Relaxed structures: amorphous Ge14As11Sb5Se70

A learned potential made each cell by melting and quenching, and DFT then relaxed it at 0 K.

A cell of the glass, with its volume free (11 As, 14 Ge, 5 Sb and 70 Se atoms), relaxed in r2SCAN+rVV10:
100
Lattice="14.4995 0 0 0 14.4995 0 0 0 14.4995" pbc="T T T"
As 11.511 2.776 0.003
Se 4.083 2.298 0.114
Se 9.595 9.792 0.073
Se 3.979 9.107 0.299
Se 12.715 7.493 0.396
Se 6.237 12.041 0.382
Ge 7.242 6.948 0.563
Se 9.379 5.915 0.784
Se 5.34 5.567 0.852
As 1.717 5.024 0.991
Se 13.924 4.493 1.541
As 10.527 7.937 1.481
Se 1.211 0.856 1.641
Se 0.821 11.203 1.598
Ge 4.174 7.367 1.926
Ge 3.117 10.603 1.901
Se 4.525 12.557 1.881
Se 7.265 8.862 2.044
As 3.463 1.437 2.325
Se 1.996 6.785 2.629
Se 12.246 1.1 3.084
Sb 0.091 2.558 3.259
Se 7.465 12.837 3.313
Se 2.839 3.426 3.479
Se 9.478 14.083 3.456
Se 5.767 7.962 3.632
Se 8.154 3.53 3.836
Se 5.788 3.553 3.792
Ge 0.752 10.62 3.906
Se 11.6 6.401 4.135
Se 13.617 8.939 4.141
Se 2.97 9.806 4.164
Se 9.508 9.749 4.606
Ge 8.597 1.398 4.79
Se 0.361 12.686 5.067
Se 11.057 4.234 5.22
As 12.121 0.442 5.367
Ge 10.076 7.582 5.517
Se 0.375 5.239 5.555
Se 4.079 6.176 5.668
As 7.24 12.801 5.7
Se 4.99 11.999 5.931
Se 6.702 0.656 5.978
Se 10.745 11.125 6.015
Sb 4.572 3.64 6.141
Se 8.125 6.349 6.105
Se 10.343 1.796 6.396
Sb 13.931 7.554 6.359
Se 13.82 1.756 6.547
Ge 13.056 4.013 6.507
As 1.254 11.977 7.185
Se 1.613 8.601 7.344
Ge 3.115 6.786 7.696
Se 10.894 7.762 7.767
Se 7.598 9.54 7.823
Se 6.392 4.043 7.988
Ge 9.393 11.089 8.008
Se 1.361 14.214 8.098
Se 13.612 11.296 8.21
Se 5.275 11.604 8.221
As 8.55 7.346 8.258
Se 2.139 4.838 8.662
Se 8.617 13.215 8.728
Se 12.689 4.748 8.794
Se 4.683 7.651 9.267
Se 4.958 13.674 9.309
Se 12.029 14.363 9.323
Sb 4.887 2.664 9.605
Se 10.819 10.759 9.891
Ge 2.666 13.385 9.876
Se 10.492 1.565 9.997
Se 13.956 3.127 9.954
Se 2.403 11.029 10.213
Ge 0.033 10.869 10.357
As 10.339 13.093 10.477
Se 6.892 1.456 10.765
Ge 2.662 5.377 10.926
Se 3.172 7.709 11.066
Se 14.199 8.588 11.083
Se 7.862 10.814 11.302
Ge 12.143 2.514 11.412
Se 8.047 3.276 11.647
Se 4.611 4.246 11.642
Se 10.366 7.651 11.556
Se 5.527 10.688 11.622
Se 2.395 0.21 11.836
Se 0.62 5.131 12.133
Se 14.108 12.193 12.307
Se 11.276 4.347 12.638
Ge 8.623 8.939 12.568
As 5.543 12.91 12.696
Se 6.822 7.469 12.794
Sb 12.288 8.857 12.772
Se 12.038 11.441 13.076
Se 12.925 1.231 13.239
Se 3.242 13.157 13.382
Se 1.286 6.708 13.786
As 7.832 3.037 14.112
Se 9.508 1.365 14.429
Se 6.209 1.295 14.479

A cell of the glass, with its volume free (11 As, 14 Ge, 5 Sb and 70 Se atoms), relaxed in r2SCAN+rVV10:
100
Lattice="14.426 0 0 0 14.426 0 0 0 14.426" pbc="T T T"
Se 0.237 5.92 0.296
Se 7.587 7.95 0.316
As 0.004 9.902 0.65
Se 13 11.921 0.8
Se 1.691 0.212 0.904
Se 5.994 9.588 0.927
Se 4.85 4.984 1.038
Ge 7.047 5.751 1.098
As 9.457 3.585 1.324
Se 11.239 5.644 1.38
Se 7.781 1.22 1.51
Se 7.311 11.46 1.635
Se 5.466 1.262 1.966
Ge 13.432 4.747 1.979
Se 10.436 13.851 2.031
Se 1.957 10.517 2.065
Se 13.279 2.448 2.308
Se 13.359 8.722 2.489
Se 2.721 6.946 2.588
Se 2.461 3.06 2.85
Se 8.15 4.805 3.016
Sb 5.108 3.545 3.243
Ge 1.149 8.621 3.293
Se 6.092 12.314 3.443
Se 12.365 13.755 3.434
As 8.792 0.467 3.633
Ge 1.908 5.14 3.874
Se 9.392 10.652 4.105
Se 13.989 5.496 4.166
Se 10.207 2.299 4.345
As 7.677 7.953 5.042
Ge 7.424 11.397 5.193
Se 3.356 0.48 5.471
Se 6.844 1.76 5.478
Se 0.441 12.62 5.469
Se 3.563 8.893 5.641
Se 11.462 13.852 5.611
Se 0.083 2.326 5.715
Se 1.205 8.697 5.659
Se 6.4 5.99 5.752
Se 12.632 10.078 5.954
Se 2.849 4.864 6.054
Ge 10.293 9.995 6.187
Ge 1.156 0.282 6.329
Ge 4.247 6.748 6.437
Se 6.489 9.552 6.4
As 8.936 2.116 6.457
Se 9.667 7.708 6.461
As 12.87 12.338 6.833
Se 8.075 12.971 6.847
As 11.53 4.345 6.892
Se 4.607 13.649 7.059
Se 9.138 4.471 7.162
Se 3.631 11.537 7.258
Se 0.082 5.801 7.675
Se 9.553 11.467 7.958
Ge 14.176 2.411 8.067
Se 12.26 6.306 8.155
Se 11.874 2.597 8.545
Se 0.778 0.342 8.685
Se 4.095 7.152 8.773
Se 0.489 9.992 8.913
Se 5.581 1.547 9.09
Se 0.792 4.201 9.257
As 4.181 4.911 9.645
Sb 2.332 11.814 9.551
Se 11.082 9.35 10.03
Se 7.431 9.135 10.268
Se 9.115 2.533 10.461
Se 6.446 5.052 10.529
Se 4.069 10.15 10.545
Se 7.689 12.941 10.551
Se 11.268 14.325 10.553
Se 0.522 8.415 10.653
Ge 6.761 2.71 10.769
Sb 5.352 14.129 10.928
Ge 12.648 8.186 11.326
Se 12.255 5.799 11.527
As 9.337 8.594 11.619
Se 2.914 5.457 11.654
Se 2.465 0.643 11.785
As 6.976 10.984 11.761
Se 13.115 13.687 11.778
As 9.68 0.938 12.16
Se 4.537 6.961 12.58
Se 6.094 1.53 12.706
Se 1.166 11.527 12.654
Ge 3.318 10.463 12.758
Se 14.335 2.832 12.955
Se 9.034 10.554 12.98
Se 11.992 11.992 13.137
Se 11.08 2.589 13.257
Ge 2.42 13.415 13.456
Se 12.047 8.661 13.64
Sb 2.296 2.335 13.834
Ge 12.506 6.328 13.823
Se 8.365 4.621 13.869
Se 3.252 8.364 13.94
Se 4.457 12.256 13.91
Sb 12.986 1.17 14.397

A cell of the glass, with its volume free (11 As, 14 Ge, 5 Sb and 70 Se atoms), relaxed in r2SCAN+rVV10:
100
Lattice="14.4149 0 0 0 14.4149 0 0 0 14.4149" pbc="T T T"
Sb 1.714 8.453 0.052
Sb 12.237 12.156 0.096
Ge 0.673 13.686 0.397
As 1.008 2.868 0.464
Se 14.338 6.581 0.59
Ge 6.31 11.837 0.766
Se 7.041 9.635 1.181
Se 3.773 7.538 1.341
Se 13.081 14.352 1.418
Se 13.487 10.498 1.635
Ge 11.866 8.827 1.847
Se 2.17 12.617 1.887
Se 11.414 3.858 1.961
Se 8.758 6.289 1.992
Se 3.795 1.92 2.239
Se 7.655 2.624 2.247
Sb 2.758 5.548 2.647
Se 13.252 7.049 2.637
Se 5.612 13.044 2.696
Ge 5.572 3.116 3.31
Se 10.294 9.816 3.301
Se 13.209 3.699 3.421
As 9.711 4.649 3.523
Se 5.157 5.394 3.687
Ge 9.201 7.796 3.793
As 0.94 12.843 3.937
Se 3.67 10.214 3.964
Se 11.01 0.705 4.055
Se 8.558 12.971 4.208
As 13.318 1.383 4.338
As 6.541 11.577 4.409
Se 1.838 7.12 4.547
Ge 3.304 1.533 4.553
Se 1.447 10.684 4.823
Se 10.843 6.435 4.87
Se 7.261 8.179 5.031
Se 1.555 3.144 5.161
Se 2.786 13.773 5.235
Se 3.75 8.256 5.265
Se 5.506 1.891 5.383
Se 12.233 12.45 5.509
Ge 9.894 12.621 6.138
As 10.572 1.866 6.161
Se 7.781 4.422 6.2
Se 13.013 10.34 6.182
Se 5.793 12.619 6.495
Se 12.974 1.881 6.671
Se 2.201 4.666 6.813
Sb 8.26 6.836 7.089
Se 9.07 10.658 7.191
Se 9.518 0.178 7.484
As 5.79 4.438 7.583
Se 5.164 10.747 7.739
Se 11.086 5.105 7.891
Se 1.201 12.533 8.12
Se 1.331 8.999 8.185
Se 12.876 6.574 8.319
Se 5.902 6.747 8.254
As 14.057 10.722 8.423
Se 2.558 1.204 8.514
Ge 2.845 10.853 8.484
Ge 1.934 3.454 8.83
As 10.645 10.542 8.997
Se 12.794 14.281 9.165
Se 6.766 3.251 9.502
Se 14.097 3.492 9.613
Se 9.69 8.479 9.86
As 10.528 3.938 10.006
Ge 11.786 7.408 10.248
Se 3.279 4.767 10.29
Se 8.294 4.822 10.271
Se 9.791 12.322 10.41
Ge 14.114 1.323 10.556
Se 6.01 13.51 10.613
Se 2.036 0.778 10.809
Se 3.114 10.722 10.87
Se 11.98 12.904 11.019
Se 13.272 8.775 11.541
Se 8.887 1.232 11.637
Se 11.295 5.522 11.625
Se 6.96 9.922 11.554
Ge 5.221 11.505 11.605
As 1.597 5.222 11.976
Se 2.385 7.497 12.108
Se 12.804 1.446 12.551
Ge 7.101 14.368 12.55
Se 11.472 9.752 12.721
Se 14.394 12.256 13.038
Se 7.558 6.694 13.138
Se 6.057 4.88 13.336
Se 13.503 3.469 13.453
Sb 5.804 8.581 13.505
Se 5.552 1.433 13.566
Se 9.382 2.404 13.61
Se 1.916 0.963 13.751
Se 4.348 11.879 13.814
Se 2.732 4.272 13.911
Se 8.143 12.85 14.03
Ge 7.168 3.004 14.323
Se 10.714 8.151 14.258

A cell of the glass, with its volume free (11 As, 14 Ge, 5 Sb and 70 Se atoms), relaxed in r2SCAN+rVV10:
100
Lattice="14.5737 0 0 0 14.5737 0 0 0 14.5737" pbc="T T T"
Se 7.403 11.34 0.442
Se 2.171 14.064 0.516
Se 11.047 9.808 0.739
Se 14.034 11.323 1.027
Se 12.558 7.973 1.106
Ge 6.196 2.661 1.206
As 7.986 7.686 1.184
Se 11.539 4.094 1.314
Se 9.647 0.854 1.389
As 0.13 9.049 1.364
Se 6.357 9.487 1.448
Se 4.219 3.897 1.601
Se 5.748 0.419 1.823
Se 3.197 10.548 1.84
Ge 1.529 12.268 1.948
Se 0.031 5.488 2.198
Se 1.489 1.55 2.3
Ge 9.9 2.912 2.525
Se 7.745 3.961 2.509
Ge 7.895 0.058 2.757
As 13.32 3.616 2.974
Se 12.634 14.334 3.055
Se 8.285 12.371 3.303
Se 3.319 7.067 3.381
Ge 0.298 0.275 3.767
Se 0.205 9.125 3.836
Ge 2.585 9.289 3.766
Se 9.471 7.069 4.199
Se 1.371 12.787 4.241
Sb 1.118 6.14 4.504
As 10.592 10.119 4.524
Se 10.598 2.778 4.847
Se 1.964 3.655 4.783
Se 11.56 7.921 4.825
Se 12.117 4.574 4.853
Se 7.882 0.855 5.014
Se 4.996 13.083 5.082
As 11.577 13.628 5.059
Se 5.464 3.838 5.279
Se 12.38 11.363 5.49
As 7.386 13.083 5.486
Se 6.065 7.788 5.671
Se 14.487 1.384 5.848
Se 2.841 10.091 6.023
Ge 8.368 7.833 6.179
Se 9.136 10.062 6.534
As 4.984 11.105 6.48
Ge 5.244 5.769 6.629
Se 13.192 14.24 6.801
As 2.466 3.987 7.127
Se 3.012 6.378 7.139
As 6.787 3.027 7.152
Se 0.141 4.106 7.732
Se 5.19 1.356 7.945
Se 9.094 6.613 8.042
Se 0.164 7.622 8.188
Se 0.174 11.354 8.234
Sb 11.165 8.146 8.478
Se 6.254 4.932 8.587
Se 4.083 11.946 8.582
Se 7.882 13.148 8.753
Se 9.238 2 8.961
Se 7.263 9.692 9.239
Se 1.028 9.556 9.339
Se 11.909 5.725 9.531
Se 12.723 11.822 9.537
Ge 6.173 11.772 9.702
Sb 11.594 1.321 9.876
Se 0.498 4.086 10.077
Ge 14.205 6.286 10.1
As 4.112 8.307 10.088
Ge 7.82 0.499 10.155
Se 5.631 1.46 10.235
Se 3.388 6.064 10.745
Se 6.398 8.096 10.725
Se 0.111 0.517 10.833
Se 10.58 8.833 10.946
Se 10.747 13.789 11.182
Se 8.726 5.171 11.28
Se 13.43 11.323 11.68
Sb 10.896 6.452 11.921
Se 5.634 12.119 11.964
Se 11.656 2.818 12.051
Se 3.186 9.34 12.122
Se 8.865 0.119 12.246
Se 14.34 7.397 12.158
Ge 2.183 7.224 12.405
Ge 0.021 13.297 12.456
Ge 13.696 1.744 12.642
Se 7.537 10.862 12.757
Se 2.619 2.692 12.949
Se 2.183 12.577 13.076
Se 0.467 3.584 13.376
Se 6.739 2.693 13.456
As 4.002 4.535 13.842
Sb 8.395 4.674 13.803
Se 6.639 6.585 14.118
Se 9.459 8.637 14.061
Se 13.35 14.506 14.122
Se 2.449 6.242 14.531

A cell of the glass, with its volume free (11 As, 14 Ge, 5 Sb and 70 Se atoms), relaxed in r2SCAN+rVV10:
100
Lattice="14.447 0 0 0 14.447 0 0 0 14.447" pbc="T T T"
As 0.449 6.792 0.013
Se 1.333 0.251 0.108
Se 6.703 8.936 0.243
Se 12.391 13.187 0.57
Se 13.077 8.193 0.816
Se 9.614 10.662 0.915
Se 1.351 11.017 0.884
Ge 7.509 6.878 1.187
Se 9.976 2.697 1.33
Se 13.607 2.79 1.427
Ge 0.198 13.073 1.392
Se 9.823 6.716 1.577
Se 7.055 14.196 1.8
As 11.732 11.24 1.922
Ge 4.205 6.736 1.964
Se 3.403 4.506 2.123
Se 4.93 0.279 2.697
Se 4.769 10.847 2.699
Se 2.322 8.046 2.795
Se 14.177 4.662 2.857
As 8.311 3.282 2.958
As 2.413 10.454 3.01
Se 6.219 6.97 3.204
Sb 12.066 0.073 3.468
Se 14.44 13.419 3.721
Se 10.604 12.35 3.755
Se 11.931 8.359 3.98
Se 8.855 1.17 4.053
Ge 4.807 12.781 4.114
Ge 3.465 4.001 4.449
Se 9.612 4.813 4.353
Se 1.987 2.151 4.572
Se 13.039 4.085 4.803
Sb 14.141 7.602 5.021
Se 8.919 9.881 5.039
Se 5.614 3.21 5.076
Se 6.739 12.715 5.496
Se 2.899 12.813 5.516
Se 11.793 0.665 6.036
Se 2.68 5.675 5.951
As 11.076 9.422 5.981
Ge 0.294 2.861 6.103
Se 0.465 9.901 6.116
Se 7.995 7.983 6.179
Se 8.311 1.593 6.302
Ge 9.326 3.767 6.447
Se 3.807 0.054 6.885
Se 13.963 0.728 6.888
Se 4.664 6.377 7.004
Se 10.165 7.49 7.125
Ge 5.714 4.259 7.201
Se 13.223 6.915 7.403
As 5.802 13.374 7.618
Se 11.305 3.881 7.804
Se 7.859 4.993 7.866
Se 1.213 3.926 8.092
Ge 0.163 8.732 8.139
Se 4.788 11.316 8.346
Se 8.521 11.709 8.428
Se 11.755 12.535 8.615
Se 1.25 12.429 8.78
Se 4.862 2.815 8.924
Se 6.907 8.077 9.039
Se 10.646 2.028 9.144
Se 2.237 8.131 9.073
Ge 6.748 10.454 9.354
As 7.026 1.84 9.478
Se 13.976 3.659 9.707
As 10.417 10.811 9.675
Ge 13.676 11.797 9.806
Se 13.303 9.455 10.006
As 13.975 1.356 10.498
Sb 0.874 6.707 10.807
Se 6.265 14.431 10.801
Se 1.877 1.233 10.949
Ge 1.697 13.308 10.985
Se 7.679 3.48 11.107
Se 5.943 7.278 11.114
Se 9.97 2.767 11.244
Se 2.954 5.088 11.168
Se 6.794 10.87 11.697
Se 10.488 11.914 11.851
Se 3.541 12.267 11.945
Se 14.03 12.737 11.949
Se 9.613 8.094 12.175
Ge 7.316 8.685 12.396
Se 12.943 1.916 12.665
Se 1.385 8.26 12.81
As 6.61 0.91 13.027
Se 13.492 5.344 13.1
Ge 10.532 10.003 13.269
Se 3.087 4.957 13.462
Se 12.876 9.72 13.487
Se 4.371 1.426 13.69
As 0.169 3.297 13.695
Se 4.455 6.943 14.039
Se 6.82 13.176 14.125
Sb 9.765 4.789 14.25
Se 7.154 5.034 14.205
Sb 3.616 13.43 14.332

A cell of the glass, with its volume free (11 As, 14 Ge, 5 Sb and 70 Se atoms), relaxed in r2SCAN+rVV10:
100
Lattice="14.3327 0 0 0 14.3327 0 0 0 14.3327" pbc="T T T"
Se 10.827 0.75 0.002
Se 7.508 12.636 0.221
Se 12.912 13.795 0.296
Se 5.255 5.738 0.409
Se 7.399 6.721 0.447
Sb 5.587 10.897 0.586
Ge 1.007 3.877 0.713
Se 0.442 8.874 0.93
Se 12.963 3.994 1.084
Se 5.371 3.55 1.234
Ge 2.353 7.504 1.189
Se 9.314 3.705 1.259
Se 1.582 1.716 1.449
Se 11.236 7.122 1.536
Se 7.985 1.867 1.703
Se 3.803 12.375 1.78
Se 9.971 10.731 2.054
Se 2.027 5.394 2.22
Se 12.84 12.373 2.183
Sb 13.621 1.39 2.648
Se 7.677 7.025 2.748
Se 3.893 8.147 2.891
Se 9.425 0.556 3.09
Sb 12.854 5.754 3.112
Ge 10.758 8.762 3.166
Ge 8.927 4.975 3.258
Se 0.275 13.377 3.504
Ge 5.494 3.447 3.629
Se 5.14 1.106 3.722
As 7.741 13.291 3.662
Ge 3.828 11.276 3.865
Se 2.306 9.467 4.05
Se 9.494 11.736 4.19
Se 6.019 10.447 4.325
Se 12.784 9.12 4.455
Se 0.177 2.87 4.627
Se 10.918 4.839 4.579
Se 7.513 3.895 4.809
Se 3.815 4.333 5.037
Se 9.329 8.361 5.027
Sb 3.313 1.769 5.477
Se 3.099 12.887 5.478
As 12.531 12.558 5.645
Se 11.54 0.47 5.839
Se 7.616 13.53 6.132
Ge 11.223 9.153 6.273
Ge 13.415 1.776 6.434
Ge 6.305 11.581 6.413
Se 4.361 7.99 6.642
Se 14.201 5.239 6.768
Se 0.783 8.559 7.284
Se 11.245 11.251 7.353
Se 4.15 11.959 7.362
Se 0.764 0.442 7.544
Se 8.945 3.287 7.54
Se 14.014 12.668 7.545
Se 4.656 1.552 7.734
Se 12.685 3.646 7.725
Se 7.936 6.683 7.985
Se 7.411 10.195 7.995
Se 11.374 7.583 8.067
Ge 6.135 8.176 8.236
Ge 13.645 6.934 8.334
As 2.654 7.482 8.254
As 3.955 3.673 8.676
As 7.206 4.512 8.824
Se 10.309 2.24 9.11
Se 9.278 0.132 9.447
Se 1.641 3.405 9.409
Se 3.311 9.483 9.653
As 7.273 1.179 10.248
Se 13.662 6.153 10.503
Se 5.175 8.072 10.453
Se 2.236 13.518 10.479
As 10.431 5.166 10.698
Se 12.704 12.389 10.704
Se 6.29 13.336 10.736
Se 9.716 10.65 10.797
Se 4.701 3.21 10.941
Se 8.062 4.54 11.02
Se 1.489 9.588 11.079
Sb 11.699 8.922 11.222
As 2.426 2.509 11.502
Ge 0.166 13.504 11.751
As 1.634 7.244 11.925
As 11.453 1.535 12.096
Se 10.102 7.077 12.125
Se 13.912 1.463 12.26
As 10.883 11.993 12.391
Se 4.609 11.133 12.513
Se 7.785 1.653 12.609
Se 11.33 3.918 12.592
Ge 3.157 13.001 12.628
Se 2.116 4.433 13.026
Ge 6.472 14.073 12.982
Se 14.097 7.472 13.468
Se 3.464 7.906 13.495
Se 11.768 10.11 13.597
Se 4.296 0.457 13.71
Se 1.112 12.455 13.699
